Relaxed surfaces of Bi2MgO6 (P42/mnm)

Miller indices refer to the conventional cell with roughly a = 4.8 Å, c = 9.7 Å. A slab's termination, or an adsorbate's site, needn't be the most stable one. Unless it was free, the lattice is the bulk crystal's, which may come from another functional.

A (100) slab (12 Bi, 6 Mg and 36 O atoms), relaxed in r2SCAN:
54
Lattice="4.8429 0 0 0 9.7619 0 0 0 28.4703" pbc="T T F"
O 0.7 1.664 7.114
O 0.875 4.881 7.098
O 0.7 8.098 7.114
Mg 0.086 0 8.166
Bi 0.122 3.235 8.165
Bi 0.122 6.527 8.165
O 3.8 4.881 8.938
O 3.805 1.635 9.035
O 3.805 8.127 9.035
O 1.446 0 9.675
O 1.478 3.295 9.713
O 1.478 6.467 9.713
Bi 2.451 1.631 10.605
Mg 2.464 4.881 10.608
Bi 2.451 8.131 10.605
O 3.411 0 11.547
O 3.418 3.276 11.506
O 3.418 6.486 11.506
O 0.976 1.623 12.098
O 1.002 4.881 12.096
O 0.976 8.139 12.098
Mg 0.031 0 13.017
Bi 0.03 3.254 13.026
Bi 0.03 6.508 13.026
O 3.933 1.62 13.944
O 3.933 8.142 13.944
O 3.914 4.881 13.974
O 1.493 0 14.496
O 1.511 3.261 14.527
O 1.511 6.501 14.527
Bi 2.451 1.627 15.444
Bi 2.451 8.135 15.444
Mg 2.452 4.881 15.453
O 3.423 0 16.375
O 3.397 3.258 16.372
O 3.397 6.504 16.372
O 0.99 4.881 16.923
O 0.996 1.605 16.964
O 0.996 8.157 16.964
Mg 0.042 0 17.862
Bi 0.03 3.25 17.865
Bi 0.03 6.512 17.865
O 3.899 1.586 18.757
O 3.868 4.881 18.796
O 3.899 8.176 18.757
O 1.384 3.246 19.435
O 1.384 6.516 19.435
O 1.379 0 19.532
Bi 2.544 1.646 20.305
Mg 2.508 4.881 20.305
Bi 2.544 8.116 20.305
O 3.296 0 21.372
O 3.121 3.217 21.356
O 3.121 6.545 21.356
